Relaxed crystal structures

Cs2Au (P-3m1), relaxed in r2SCAN+rVV10:
{"group": "P-3m1", "cell": {"a": 5.06, "c": 8.785}, "sites": [["Au", "1a", 0, 0, 0], ["Cs", "2d", "1/3", "2/3", 0.2269]]}

Cs2Ag (P-3m1), relaxed in r2SCAN+rVV10:
{"group": "P-3m1", "cell": {"a": 5.209, "c": 9.065}, "sites": [["Ag", "1a", 0, 0, 0], ["Cs", "2d", "1/3", "2/3", 0.2347]]}

Rb2Au (P-3m1), relaxed in r2SCAN+rVV10:
{"group": "P-3m1", "cell": {"a": 4.822, "c": 8.33}, "sites": [["Au", "1a", 0, 0, 0], ["Rb", "2d", "1/3", "2/3", 0.2349]]}

Cs2Na (P-3m1), relaxed in r2SCAN+rVV10:
{"group": "P-3m1", "cell": {"a": 5.326, "c": 11.013}, "sites": [["Na", "1a", 0, 0, 0], ["Cs", "2d", "1/3", "2/3", 0.2883]]}

PaTe2 (P-3m1), relaxed in r2SCAN+rVV10:
{"group": "P-3m1", "cell": {"a": 4.353, "c": 6.845}, "sites": [["Pa", "1a", 0, 0, 0], ["Te", "2d", "1/3", "2/3", 0.2589]]}

Cs2Hg (P-3m1), relaxed in r2SCAN:
{"group": "P-3m1", "cell": {"a": 5.422, "c": 8.84}, "sites": [["Hg", "1a", 0, 0, 0], ["Cs", "2d", "1/3", "2/3", 0.2483]]}

Cs2Hg (P-3m1), relaxed in r2SCAN+rVV10:
{"group": "P-3m1", "cell": {"a": 5.265, "c": 8.729}, "sites": [["Hg", "1a", 0, 0, 0], ["Cs", "2d", "1/3", "2/3", 0.2526]]}

Fr2Au (P-3m1), relaxed in r2SCAN+rVV10:
{"group": "P-3m1", "cell": {"a": 5.091, "c": 8.531}, "sites": [["Au", "1a", 0, 0, 0], ["Fr", "2d", "1/3", "2/3", 0.235]]}
